Relaxed crystal structures

Ga12Sn5SiO30 (Amm2), relaxed in r2SCANh:
{"group": "Amm2", "cell": {"a": 10.328, "b": 10.756, "c": 9.996}, "sites": [["Si", "2a", 0, 0, 0.8551], ["Sn", "4d", 0, 0.3213, 0.8159], ["Sn", "2b", 0.5, 0, 0.1645], ["Sn", "4e", 0.5, 0.3311, 0.1894], ["Ga", "4c", 0.1809, 0, 0.1372], ["Ga", "8f", 0.1986, 0.3386, 0.1306], ["Ga", "4c", 0.3006, 0, 0.8606], ["Ga", "8f", 0.3075, 0.3372, 0.8702], ["O", "2a", 0, 0, 0.2379], ["O", "4d", 0, 0.3673, 0.2704], ["O", "2b", 0.5, 0, 0.7716], ["O", "4e", 0.5, 0.3432, 0.7656], ["O", "4c", 0.3507, 0, 0.0417], ["O", "8f", 0.3656, 0.3308, 0.0467], ["O", "4c", 0.1278, 0, 0.9526], ["O", "8f", 0.1395, 0.3387, 0.9524], ["O", "4c", 0.3072, 0, 0.2962], ["O", "8f", 0.3286, 0.3264, 0.3099], ["O", "4c", 0.2055, 0, 0.6925], ["O", "8f", 0.1576, 0.3231, 0.6845]]}

Zn4Ga4Ti4Sn5SiO30 (Amm2), relaxed in r2SCANh:
{"group": "Amm2", "cell": {"a": 10.308, "b": 10.979, "c": 10.046}, "sites": [["Si", "2a", 0, 0, 0.8534], ["Sn", "4d", 0, 0.3221, 0.8067], ["Sn", "2b", 0.5, 0, 0.1657], ["Sn", "4e", 0.5, 0.3334, 0.1899], ["Ga", "4c", 0.1802, 0, 0.1341], ["Zn", "8f", 0.1804, 0.3429, 0.1371], ["Ga", "4c", 0.3035, 0, 0.8611], ["Ti", "8f", 0.3056, 0.3341, 0.8752], ["O", "2a", 0, 0, 0.2356], ["O", "4d", 0, 0.3673, 0.2702], ["O", "2b", 0.5, 0, 0.7674], ["O", "4e", 0.5, 0.3406, 0.7548], ["O", "4c", 0.3498, 0, 0.044], ["O", "8f", 0.3715, 0.337, 0.0395], ["O", "4c", 0.1266, 0, 0.9526], ["O", "8f", 0.1384, 0.3324, 0.9466], ["O", "4c", 0.3197, 0, 0.3073], ["O", "8f", 0.3414, 0.3255, 0.3243], ["O", "4c", 0.2152, 0, 0.7009], ["O", "8f", 0.1684, 0.3305, 0.692]]}

NiGa16Sn7O40 (Pmm2), relaxed in r2SCANh:
{"group": "Pmm2", "cell": {"a": 10.051, "b": 7.419, "c": 9.901}, "sites": [["Ni", "1a", 0, 0, 0.8018], ["Sn", "1b", 0, 0.5, 0.8195], ["Sn", "2g", 0, 0.2496, 0.3093], ["Sn", "1c", 0.5, 0, 0.1856], ["Sn", "1d", 0.5, 0.5, 0.1892], ["Sn", "2h", 0.5, 0.249, 0.687], ["Ga", "2e", 0.1828, 0, 0.123], ["Ga", "2f", 0.1939, 0.5, 0.1361], ["Ga", "4i", 0.1846, 0.2494, 0.636], ["Ga", "2e", 0.3021, 0, 0.8627], ["Ga", "2f", 0.3082, 0.5, 0.8665], ["Ga", "4i", 0.3075, 0.2468, 0.3662], ["O", "1a", 0, 0, 0.2244], ["O", "1b", 0, 0.5, 0.2301], ["O", "2g", 0, 0.243, 0.7492], ["O", "1c", 0.5, 0, 0.7686], ["O", "1d", 0.5, 0.5, 0.7694], ["O", "2h", 0.5, 0.2507, 0.2676], ["O", "2e", 0.3575, 0, 0.044], ["O", "2f", 0.3639, 0.5, 0.0466], ["O", "4i", 0.359, 0.2471, 0.5486], ["O", "2e", 0.1291, 0, 0.9376], ["O", "2f", 0.1404, 0.5, 0.9559], ["O", "4i", 0.1363, 0.2494, 0.452], ["O", "2e", 0.3267, 0, 0.3095], ["O", "2f", 0.32, 0.5, 0.3084], ["O", "4i", 0.3195, 0.249, 0.8056], ["O", "2e", 0.1554, 0, 0.6873], ["O", "2f", 0.1694, 0.5, 0.6899], ["O", "4i", 0.1768, 0.2471, 0.1887]]}

NiGa16Sn7O40 (Pmm2), relaxed in PBEsol:
{"group": "Pmm2", "cell": {"a": 10.075, "b": 7.489, "c": 9.966}, "sites": [["Ni", "1a", 0, 0, 0.8032], ["Sn", "1b", 0, 0.5, 0.8195], ["Sn", "2g", 0, 0.2498, 0.3096], ["Sn", "1c", 0.5, 0, 0.1845], ["Sn", "1d", 0.5, 0.5, 0.1893], ["Sn", "2h", 0.5, 0.2486, 0.6865], ["Ga", "2e", 0.1838, 0, 0.1243], ["Ga", "2f", 0.1937, 0.5, 0.1364], ["Ga", "4i", 0.1846, 0.2491, 0.6367], ["Ga", "2e", 0.3015, 0, 0.8612], ["Ga", "2f", 0.3087, 0.5, 0.8657], ["Ga", "4i", 0.3075, 0.2466, 0.3652], ["O", "1a", 0, 0, 0.2233], ["O", "1b", 0, 0.5, 0.2285], ["O", "2g", 0, 0.2426, 0.7475], ["O", "1c", 0.5, 0, 0.7702], ["O", "1d", 0.5, 0.5, 0.7702], ["O", "2h", 0.5, 0.25, 0.2691], ["O", "2e", 0.3573, 0, 0.0426], ["O", "2f", 0.3635, 0.5, 0.0464], ["O", "4i", 0.3584, 0.2452, 0.5479], ["O", "2e", 0.1297, 0, 0.9389], ["O", "2f", 0.1409, 0.5, 0.9559], ["O", "4i", 0.1367, 0.2492, 0.4525], ["O", "2e", 0.3246, 0, 0.3064], ["O", "2f", 0.3202, 0.5, 0.308], ["O", "4i", 0.3193, 0.2494, 0.8043], ["O", "2e", 0.1564, 0, 0.6899], ["O", "2f", 0.1702, 0.5, 0.6905], ["O", "4i", 0.1775, 0.2478, 0.1899]]}

Ga16Sn7SiO40 (Pmm2), relaxed in r2SCANh:
{"group": "Pmm2", "cell": {"a": 10.252, "b": 7.263, "c": 9.935}, "sites": [["Si", "1a", 0, 0, 0.8451], ["Sn", "1b", 0, 0.5, 0.8164], ["Sn", "2g", 0, 0.2475, 0.3152], ["Sn", "1c", 0.5, 0, 0.1777], ["Sn", "1d", 0.5, 0.5, 0.1909], ["Sn", "2h", 0.5, 0.2532, 0.6842], ["Ga", "2e", 0.1908, 0, 0.1286], ["Ga", "2f", 0.193, 0.5, 0.1351], ["Ga", "4i", 0.1937, 0.2467, 0.6354], ["Ga", "2e", 0.3014, 0, 0.8562], ["Ga", "2f", 0.3123, 0.5, 0.8743], ["Ga", "4i", 0.3059, 0.248, 0.3672], ["O", "1a", 0, 0, 0.2261], ["O", "1b", 0, 0.5, 0.2348], ["O", "2g", 0, 0.2038, 0.7631], ["O", "1c", 0.5, 0, 0.766], ["O", "1d", 0.5, 0.5, 0.7744], ["O", "2h", 0.5, 0.2477, 0.2668], ["O", "2e", 0.3573, 0, 0.0391], ["O", "2f", 0.363, 0.5, 0.0516], ["O", "4i", 0.362, 0.2662, 0.546], ["O", "2e", 0.1278, 0, 0.9462], ["O", "2f", 0.1403, 0.5, 0.9532], ["O", "4i", 0.1379, 0.2399, 0.454], ["O", "2e", 0.3253, 0, 0.3046], ["O", "2f", 0.3205, 0.5, 0.3077], ["O", "4i", 0.3212, 0.2593, 0.8063], ["O", "2e", 0.2055, 0, 0.6873], ["O", "2f", 0.1504, 0.5, 0.6817], ["O", "4i", 0.1753, 0.2485, 0.1906]]}

NiScGa15Sn7O40 (Pm), relaxed in r2SCANh:
{"group": "Pm", "cell": {"a": 10.113, "b": 7.427, "c": 9.935, "beta": 90.18}, "sites": [["Ni", "1a", 0.9983, 0, 0.8031], ["Sc", "1a", 0.3032, 0, 0.8592], ["Sn", "1b", -0.0022, 0.5, 0.82], ["Sn", "2c", 0.0004, 0.2499, 0.3097], ["Sn", "1a", 0.502, 0, 0.1893], ["Sn", "1b", 0.5002, 0.5, 0.1884], ["Sn", "2c", 0.503, 0.2515, 0.6824], ["Ga", "1a", 0.1801, 0, 0.1226], ["Ga", "1a", 0.8158, 0, 0.1254], ["Ga", "1b", 0.1925, 0.5, 0.1404], ["Ga", "1b", 0.8003, 0.5, 0.132], ["Ga", "2c", 0.1829, 0.253, 0.6344], ["Ga", "2c", 0.8156, 0.2478, 0.6353], ["Ga", "1a", 0.6985, 0, 0.8644], ["Ga", "1b", 0.3042, 0.5, 0.8727], ["Ga", "1b", 0.692, 0.5, 0.8607], ["Ga", "2c", 0.3073, 0.2453, 0.3673], ["Ga", "2c", 0.695, 0.2487, 0.3643], ["O", "1a", -0.0058, 0, 0.2257], ["O", "1b", 0.013, 0.5, 0.2327], ["O", "2c", -0.0002, 0.2423, 0.7517], ["O", "1a", 0.4956, 0, 0.7586], ["O", "1b", 0.522, 0.5, 0.7609], ["O", "2c", 0.5045, 0.2521, 0.2674], ["O", "1a", 0.3576, 0, 0.0518], ["O", "1a", 0.6422, 0, 0.0446], ["O", "1b", 0.361, 0.5, 0.0501], ["O", "1b", 0.6328, 0.5, 0.0422], ["O", "2c", 0.3578, 0.2572, 0.5492], ["O", "2c", 0.643, 0.2412, 0.545], ["O", "1a", 0.1236, 0, 0.9422], ["O", "1a", 0.8698, 0, 0.9378], ["O", "1b", 0.1376, 0.5, 0.9584], ["O", "1b", 0.8569, 0.5, 0.9542], ["O", "2c", 0.1366, 0.2404, 0.4517], ["O", "2c", 0.8648, 0.2565, 0.4514], ["O", "1a", 0.3387, 0, 0.3208], ["O", "1a", 0.6818, 0, 0.3046], ["O", "1b", 0.3194, 0.5, 0.3079], ["O", "1b", 0.6806, 0.5, 0.3058], ["O", "2c", 0.3247, 0.2684, 0.8033], ["O", "2c", 0.683, 0.2403, 0.8022], ["O", "1a", 0.1579, 0, 0.6902], ["O", "1a", 0.8523, 0, 0.6821], ["O", "1b", 0.1556, 0.5, 0.6832], ["O", "1b", 0.8273, 0.5, 0.6912], ["O", "2c", 0.179, 0.2403, 0.1918], ["O", "2c", 0.826, 0.2532, 0.1871]]}

Ga16Sn7GeO40 (Pmm2), relaxed in r2SCANh:
{"group": "Pmm2", "cell": {"a": 10.201, "b": 7.328, "c": 9.925}, "sites": [["Ge", "1a", 0, 0, 0.8301], ["Sn", "1b", 0, 0.5, 0.8142], ["Sn", "2g", 0, 0.2482, 0.314], ["Sn", "1c", 0.5, 0, 0.1807], ["Sn", "1d", 0.5, 0.5, 0.1908], ["Sn", "2h", 0.5, 0.2519, 0.6859], ["Ga", "2e", 0.1911, 0, 0.1308], ["Ga", "2f", 0.1926, 0.5, 0.1348], ["Ga", "4i", 0.192, 0.2469, 0.6356], ["Ga", "2e", 0.3022, 0, 0.8591], ["Ga", "2f", 0.3109, 0.5, 0.8719], ["Ga", "4i", 0.3064, 0.2482, 0.3669], ["O", "1a", 0, 0, 0.2274], ["O", "1b", 0, 0.5, 0.234], ["O", "2g", 0, 0.223, 0.7503], ["O", "1c", 0.5, 0, 0.7668], ["O", "1d", 0.5, 0.5, 0.7719], ["O", "2h", 0.5, 0.2482, 0.2675], ["O", "2e", 0.3587, 0, 0.0414], ["O", "2f", 0.3628, 0.5, 0.0506], ["O", "4i", 0.3615, 0.2576, 0.5469], ["O", "2e", 0.1317, 0, 0.9481], ["O", "2f", 0.1395, 0.5, 0.953], ["O", "4i", 0.1376, 0.2417, 0.4538], ["O", "2e", 0.3241, 0, 0.3054], ["O", "2f", 0.3216, 0.5, 0.3092], ["O", "4i", 0.3218, 0.2567, 0.807], ["O", "2e", 0.1906, 0, 0.6934], ["O", "2f", 0.1578, 0.5, 0.6837], ["O", "4i", 0.1759, 0.2493, 0.191]]}

Ga16AlSn7O39F (Pm), relaxed in r2SCANh:
{"group": "Pm", "cell": {"a": 10.134, "b": 7.394, "c": 9.884, "beta": 89.91}, "sites": [["Al", "1a", 0.9943, 0, 0.8059], ["F", "1a", 0.1244, 0, 0.952], ["Sn", "1b", -0.0008, 0.5, 0.812], ["Sn", "2c", 0.0008, 0.2493, 0.3126], ["Sn", "1a", 0.5019, 0, 0.1811], ["Sn", "1b", 0.4996, 0.5, 0.1887], ["Sn", "2c", 0.5015, 0.251, 0.6872], ["Ga", "1a", 0.1965, 0, 0.1436], ["Ga", "1a", 0.8159, 0, 0.1252], ["Ga", "1b", 0.1912, 0.5, 0.1359], ["Ga", "1b", 0.8061, 0.5, 0.1331], ["Ga", "2c", 0.1864, 0.2468, 0.6397], ["Ga", "2c", 0.8115, 0.2466, 0.6359], ["Ga", "1a", 0.3141, 0, 0.8554], ["Ga", "1a", 0.7099, 0, 0.8631], ["Ga", "1b", 0.3038, 0.5, 0.8704], ["Ga", "1b", 0.6917, 0.5, 0.8643], ["Ga", "2c", 0.3086, 0.2499, 0.3698], ["Ga", "2c", 0.6939, 0.2474, 0.3655], ["O", "1a", 0.0036, 0, 0.2282], ["O", "1b", 0.0026, 0.5, 0.2335], ["O", "2c", 0.0034, 0.2376, 0.7436], ["O", "1a", 0.4892, 0, 0.7639], ["O", "1b", 0.5118, 0.5, 0.7677], ["O", "2c", 0.4979, 0.2484, 0.2661], ["O", "1a", 0.355, 0, 0.0411], ["O", "1a", 0.6429, 0, 0.0421], ["O", "1b", 0.361, 0.5, 0.0498], ["O", "1b", 0.6364, 0.5, 0.0463], ["O", "2c", 0.3596, 0.2511, 0.5507], ["O", "2c", 0.6398, 0.2477, 0.5467], ["O", "1a", 0.8776, 0, 0.9464], ["O", "1b", 0.1355, 0.5, 0.9556], ["O", "1b", 0.86, 0.5, 0.9525], ["O", "2c", 0.1376, 0.2406, 0.4548], ["O", "2c", 0.8632, 0.2487, 0.4531], ["O", "1a", 0.3229, 0, 0.3062], ["O", "1a", 0.6749, 0, 0.3066], ["O", "1b", 0.3216, 0.5, 0.3116], ["O", "1b", 0.6773, 0.5, 0.308], ["O", "2c", 0.3244, 0.2578, 0.8119], ["O", "2c", 0.6796, 0.2448, 0.8069], ["O", "1a", 0.1802, 0, 0.7067], ["O", "1a", 0.8315, 0, 0.6917], ["O", "1b", 0.17, 0.5, 0.6892], ["O", "1b", 0.8274, 0.5, 0.6897], ["O", "2c", 0.1768, 0.2494, 0.1903], ["O", "2c", 0.8247, 0.2489, 0.1903]]}

Ga15AlSn7SiO40 (Pm), relaxed in r2SCANh:
{"group": "Pm", "cell": {"a": 10.251, "b": 7.291, "c": 9.879, "beta": 90.21}, "sites": [["Al", "1a", 1.0085, 0, 0.8199], ["Ga", "1a", 0.3008, 0, 0.8536], ["Sn", "1b", -0.0059, 0.5, 0.8126], ["Sn", "2c", 0.0024, 0.2475, 0.3134], ["Sn", "1a", 0.5091, 0, 0.1735], ["Sn", "1b", 0.4987, 0.5, 0.187], ["Sn", "2c", 0.5017, 0.249, 0.6853], ["Ga", "1a", 0.2001, 0, 0.1207], ["Ga", "1a", 0.8171, 0, 0.1321], ["Ga", "1b", 0.1911, 0.5, 0.1403], ["Ga", "1b", 0.798, 0.5, 0.131], ["Ga", "2c", 0.1938, 0.2502, 0.6339], ["Ga", "2c", 0.8163, 0.2426, 0.636], ["Si", "1a", 0.7223, 0, 0.8668], ["Ga", "1b", 0.2946, 0.5, 0.8758], ["Ga", "1b", 0.6913, 0.5, 0.8638], ["Ga", "2c", 0.3075, 0.244, 0.3653], ["Ga", "2c", 0.6948, 0.2493, 0.3678], ["O", "1a", -0.0105, 0, 0.2277], ["O", "1b", 0.0216, 0.5, 0.2402], ["O", "2c", -0.0116, 0.2326, 0.7444], ["O", "1a", 0.463, 0, 0.7505], ["O", "1b", 0.5311, 0.5, 0.7625], ["O", "2c", 0.5093, 0.2475, 0.2621], ["O", "1a", 0.3676, 0, 0.0355], ["O", "1a", 0.6535, 0, 0.0322], ["O", "1b", 0.3578, 0.5, 0.0501], ["O", "1b", 0.6327, 0.5, 0.044], ["O", "2c", 0.3629, 0.2666, 0.5452], ["O", "2c", 0.6437, 0.2433, 0.5505], ["O", "1a", 0.1349, 0, 0.9456], ["O", "1a", 0.8697, 0, 0.943], ["O", "1b", 0.13, 0.5, 0.9575], ["O", "1b", 0.8559, 0.5, 0.9522], ["O", "2c", 0.1401, 0.2318, 0.4526], ["O", "2c", 0.865, 0.2486, 0.4541], ["O", "1a", 0.3391, 0, 0.3063], ["O", "1a", 0.6859, 0, 0.299], ["O", "1b", 0.3234, 0.5, 0.3071], ["O", "1b", 0.6772, 0.5, 0.3104], ["O", "2c", 0.3206, 0.2701, 0.8029], ["O", "2c", 0.6688, 0.2151, 0.8241], ["O", "1a", 0.177, 0, 0.6954], ["O", "1a", 0.806, 0, 0.7034], ["O", "1b", 0.151, 0.5, 0.6801], ["O", "1b", 0.814, 0.5, 0.6973], ["O", "2c", 0.1807, 0.2392, 0.1918], ["O", "2c", 0.8292, 0.2588, 0.1896]]}

Ga15AlHfSn7O40 (P1), relaxed in r2SCANh:
{"group": "P1", "cell": {"a": 10.398, "b": 7.321, "c": 9.987, "alpha": 90.01, "beta": 90.52, "gamma": 90.36}, "sites": [["Al", "1a", -0.0059, 0.0008, 0.831], ["Hf", "1a", 0.3132, 0.5025, 0.8599], ["Sn", "1a", 0.9996, 0.5008, 0.8142], ["Sn", "1a", -0.0077, 0.2473, 0.3144], ["Sn", "1a", 0.0059, 0.7515, 0.3128], ["Sn", "1a", 0.4964, 0.0015, 0.1742], ["Sn", "1a", 0.5075, 0.5016, 0.1917], ["Sn", "1a", 0.4986, 0.2453, 0.6723], ["Sn", "1a", 0.5144, 0.7528, 0.675], ["Ga", "1a", 0.1868, 0.007, 0.1344], ["Ga", "1a", 0.7971, -0.0019, 0.1158], ["Ga", "1a", 0.2021, 0.4985, 0.1344], ["Ga", "1a", 0.8092, 0.5059, 0.1394], ["Ga", "1a", 0.1788, 0.2263, 0.6408], ["Ga", "1a", 0.2049, 0.7534, 0.6201], ["Ga", "1a", 0.7952, 0.2532, 0.6244], ["Ga", "1a", 0.8216, 0.7569, 0.6433], ["Ga", "1a", 0.2832, -0.0063, 0.8681], ["Ga", "1a", 0.699, 0.0118, 0.8508], ["Ga", "1a", 0.704, 0.5015, 0.8754], ["Ga", "1a", 0.289, 0.25, 0.3738], ["Ga", "1a", 0.3125, 0.7507, 0.3566], ["Ga", "1a", 0.6915, 0.2369, 0.3541], ["Ga", "1a", 0.7151, 0.7559, 0.3715], ["O", "1a", 0.0247, 0.0007, 0.2378], ["O", "1a", 0.9757, 0.4999, 0.2421], ["O", "1a", 0.0307, 0.2337, 0.759], ["O", "1a", 0.9749, 0.7679, 0.76], ["O", "1a", 0.5354, 0.002, 0.7464], ["O", "1a", 0.4789, 0.4993, 0.739], ["O", "1a", 0.5275, 0.2479, 0.2534], ["O", "1a", 0.4708, 0.7534, 0.251], ["O", "1a", 0.3505, 0.0164, 0.045], ["O", "1a", 0.6324, -0.0068, 0.0326], ["O", "1a", 0.3682, 0.4861, 0.0509], ["O", "1a", 0.6414, 0.5136, 0.0494], ["O", "1a", 0.3467, 0.2343, 0.5512], ["O", "1a", 0.3708, 0.7606, 0.5404], ["O", "1a", 0.6321, 0.2633, 0.5329], ["O", "1a", 0.6557, 0.7378, 0.5456], ["O", "1a", 0.1237, -0.0135, 0.9553], ["O", "1a", 0.8612, 0.0192, 0.9448], ["O", "1a", 0.1399, 0.5113, 0.9562], ["O", "1a", 0.8662, 0.4897, 0.9584], ["O", "1a", 0.1258, 0.2543, 0.4599], ["O", "1a", 0.1481, 0.7379, 0.4463], ["O", "1a", 0.8537, 0.2309, 0.4477], ["O", "1a", 0.8772, 0.7696, 0.4581], ["O", "1a", 0.3184, 0.0158, 0.3019], ["O", "1a", 0.6647, 0.9808, 0.3035], ["O", "1a", 0.3354, 0.4838, 0.3135], ["O", "1a", 0.6844, 0.5167, 0.3036], ["O", "1a", 0.3274, 0.2316, 0.8061], ["O", "1a", 0.3512, 0.7679, 0.8155], ["O", "1a", 0.6688, 0.2753, 0.8009], ["O", "1a", 0.6836, 0.7331, 0.8016], ["O", "1a", 0.1766, 0.9763, 0.6962], ["O", "1a", 0.8168, 0.0182, 0.6937], ["O", "1a", 0.1751, 0.5203, 0.697], ["O", "1a", 0.8481, 0.4867, 0.6794], ["O", "1a", 0.1651, 0.2663, 0.1943], ["O", "1a", 0.1815, 0.7374, 0.194], ["O", "1a", 0.8174, 0.2357, 0.1921], ["O", "1a", 0.8347, 0.767, 0.1885]]}

NiGa16TiSn6O40 (P1), relaxed in r2SCANh:
{"group": "P1", "cell": {"a": 10.219, "b": 7.321, "c": 9.901, "alpha": 90.05, "beta": 90.14, "gamma": 89.94}, "sites": [["Ni", "1a", -0.0047, 0.0001, 0.8079], ["Ti", "1a", 0.0049, 0.5004, 0.8301], ["Sn", "1a", 0.9943, 0.2495, 0.3136], ["Sn", "1a", 0.0054, 0.7501, 0.3136], ["Sn", "1a", 0.4972, 0.0003, 0.1783], ["Sn", "1a", 0.5055, 0.5003, 0.1781], ["Sn", "1a", 0.4952, 0.2485, 0.6819], ["Sn", "1a", 0.5067, 0.7494, 0.6818], ["Ga", "1a", 0.1841, 0.0049, 0.1328], ["Ga", "1a", 0.8098, -0.0011, 0.1162], ["Ga", "1a", 0.2066, 0.4978, 0.1281], ["Ga", "1a", 0.8098, 0.5046, 0.1417], ["Ga", "1a", 0.1792, 0.2473, 0.6444], ["Ga", "1a", 0.2012, 0.751, 0.6299], ["Ga", "1a", 0.8015, 0.2554, 0.6301], ["Ga", "1a", 0.8218, 0.7458, 0.6442], ["Ga", "1a", 0.2837, -0.0017, 0.8677], ["Ga", "1a", 0.6967, 0.0042, 0.8551], ["Ga", "1a", 0.3066, 0.5044, 0.8537], ["Ga", "1a", 0.7149, 0.4985, 0.8676], ["Ga", "1a", 0.2937, 0.2503, 0.3727], ["Ga", "1a", 0.3113, 0.749, 0.3574], ["Ga", "1a", 0.6878, 0.2404, 0.3589], ["Ga", "1a", 0.7072, 0.7536, 0.3731], ["O", "1a", 0.0167, 0, 0.2338], ["O", "1a", 0.9773, 0.5005, 0.2404], ["O", "1a", 0.0217, 0.2512, 0.7671], ["O", "1a", 0.9771, 0.7505, 0.7686], ["O", "1a", 0.5298, 0, 0.7553], ["O", "1a", 0.4757, 0.4999, 0.7568], ["O", "1a", 0.5221, 0.251, 0.2529], ["O", "1a", 0.4742, 0.749, 0.2501], ["O", "1a", 0.3507, 0.0083, 0.0431], ["O", "1a", 0.6388, 0.9942, 0.0379], ["O", "1a", 0.3683, 0.4896, 0.0349], ["O", "1a", 0.6482, 0.5102, 0.0429], ["O", "1a", 0.3502, 0.2312, 0.5501], ["O", "1a", 0.3687, 0.7642, 0.54], ["O", "1a", 0.6329, 0.2616, 0.5415], ["O", "1a", 0.6513, 0.7359, 0.551], ["O", "1a", 0.1197, 0.9868, 0.9463], ["O", "1a", 0.8651, 0.0154, 0.9367], ["O", "1a", 0.1393, 0.5164, 0.9516], ["O", "1a", 0.8792, 0.4868, 0.9613], ["O", "1a", 0.1277, 0.2611, 0.4586], ["O", "1a", 0.146, 0.7378, 0.45], ["O", "1a", 0.8545, 0.2383, 0.45], ["O", "1a", 0.8732, 0.7609, 0.4589], ["O", "1a", 0.3178, 0.0138, 0.3014], ["O", "1a", 0.6596, 0.9843, 0.3136], ["O", "1a", 0.3298, 0.4844, 0.3046], ["O", "1a", 0.6818, 0.514, 0.3029], ["O", "1a", 0.3161, 0.2338, 0.8028], ["O", "1a", 0.3274, 0.7688, 0.8004], ["O", "1a", 0.6757, 0.2649, 0.8026], ["O", "1a", 0.6859, 0.738, 0.8051], ["O", "1a", 0.1431, 0.9861, 0.6884], ["O", "1a", 0.842, 0.0126, 0.6909], ["O", "1a", 0.1781, 0.5102, 0.6961], ["O", "1a", 0.8433, 0.4895, 0.6925], ["O", "1a", 0.164, 0.2623, 0.1862], ["O", "1a", 0.1801, 0.7398, 0.191], ["O", "1a", 0.8178, 0.2353, 0.1919], ["O", "1a", 0.8317, 0.7661, 0.1889]]}

NiGa16Sn7O40 (P1), relaxed in r2SCANh:
{"group": "P1", "cell": {"a": 10.255, "b": 7.361, "c": 9.912, "alpha": 90.04, "beta": 90.18, "gamma": 90.09}, "sites": [["Ni", "1a", -0.005, 0.0004, 0.8074], ["Sn", "1a", 0.006, 0.501, 0.8234], ["Sn", "1a", 0.9938, 0.249, 0.3138], ["Sn", "1a", 0.0059, 0.7503, 0.314], ["Sn", "1a", 0.497, 0.0002, 0.1777], ["Sn", "1a", 0.5057, 0.5002, 0.1845], ["Sn", "1a", 0.4952, 0.2484, 0.6816], ["Sn", "1a", 0.5076, 0.7497, 0.6819], ["Ga", "1a", 0.1846, 0.0056, 0.1342], ["Ga", "1a", 0.8084, -0.0012, 0.116], ["Ga", "1a", 0.2103, 0.4974, 0.1292], ["Ga", "1a", 0.8091, 0.5059, 0.143], ["Ga", "1a", 0.1814, 0.2419, 0.6438], ["Ga", "1a", 0.2047, 0.7515, 0.6286], ["Ga", "1a", 0.7995, 0.2555, 0.6287], ["Ga", "1a", 0.8198, 0.7477, 0.6438], ["Ga", "1a", 0.2826, -0.003, 0.8674], ["Ga", "1a", 0.6976, 0.0067, 0.8536], ["Ga", "1a", 0.311, 0.5041, 0.8577], ["Ga", "1a", 0.7079, 0.4996, 0.874], ["Ga", "1a", 0.2922, 0.2497, 0.3724], ["Ga", "1a", 0.3109, 0.7501, 0.3567], ["Ga", "1a", 0.6884, 0.2372, 0.3583], ["Ga", "1a", 0.709, 0.7544, 0.373], ["O", "1a", 0.0196, -0.0001, 0.2354], ["O", "1a", 0.974, 0.5005, 0.2444], ["O", "1a", 0.0264, 0.2423, 0.7628], ["O", "1a", 0.9712, 0.7593, 0.7669], ["O", "1a", 0.5333, 0.0006, 0.7523], ["O", "1a", 0.4742, 0.4997, 0.7554], ["O", "1a", 0.5238, 0.2491, 0.2537], ["O", "1a", 0.4719, 0.7505, 0.2502], ["O", "1a", 0.3497, 0.0085, 0.0431], ["O", "1a", 0.6385, 0.9946, 0.0366], ["O", "1a", 0.3727, 0.4852, 0.0387], ["O", "1a", 0.6448, 0.5148, 0.048], ["O", "1a", 0.3503, 0.2296, 0.5496], ["O", "1a", 0.3701, 0.7642, 0.5394], ["O", "1a", 0.6323, 0.2627, 0.5405], ["O", "1a", 0.6516, 0.7356, 0.5506], ["O", "1a", 0.1193, 0.9851, 0.9467], ["O", "1a", 0.865, 0.0189, 0.9368], ["O", "1a", 0.1503, 0.5185, 0.9533], ["O", "1a", 0.8694, 0.4861, 0.9634], ["O", "1a", 0.1275, 0.259, 0.4592], ["O", "1a", 0.1468, 0.7382, 0.4502], ["O", "1a", 0.854, 0.2338, 0.4498], ["O", "1a", 0.8737, 0.7652, 0.4593], ["O", "1a", 0.3172, 0.0149, 0.3006], ["O", "1a", 0.659, 0.9823, 0.3127], ["O", "1a", 0.3313, 0.4835, 0.3074], ["O", "1a", 0.6823, 0.5149, 0.305], ["O", "1a", 0.3174, 0.232, 0.8022], ["O", "1a", 0.3305, 0.7691, 0.8006], ["O", "1a", 0.6739, 0.2696, 0.802], ["O", "1a", 0.6844, 0.7354, 0.8045], ["O", "1a", 0.1458, 0.9817, 0.6897], ["O", "1a", 0.8378, 0.0156, 0.6923], ["O", "1a", 0.1769, 0.5115, 0.6943], ["O", "1a", 0.8471, 0.4888, 0.6867], ["O", "1a", 0.1638, 0.2642, 0.188], ["O", "1a", 0.1807, 0.738, 0.1927], ["O", "1a", 0.8175, 0.2333, 0.1929], ["O", "1a", 0.8326, 0.7682, 0.1897]]}
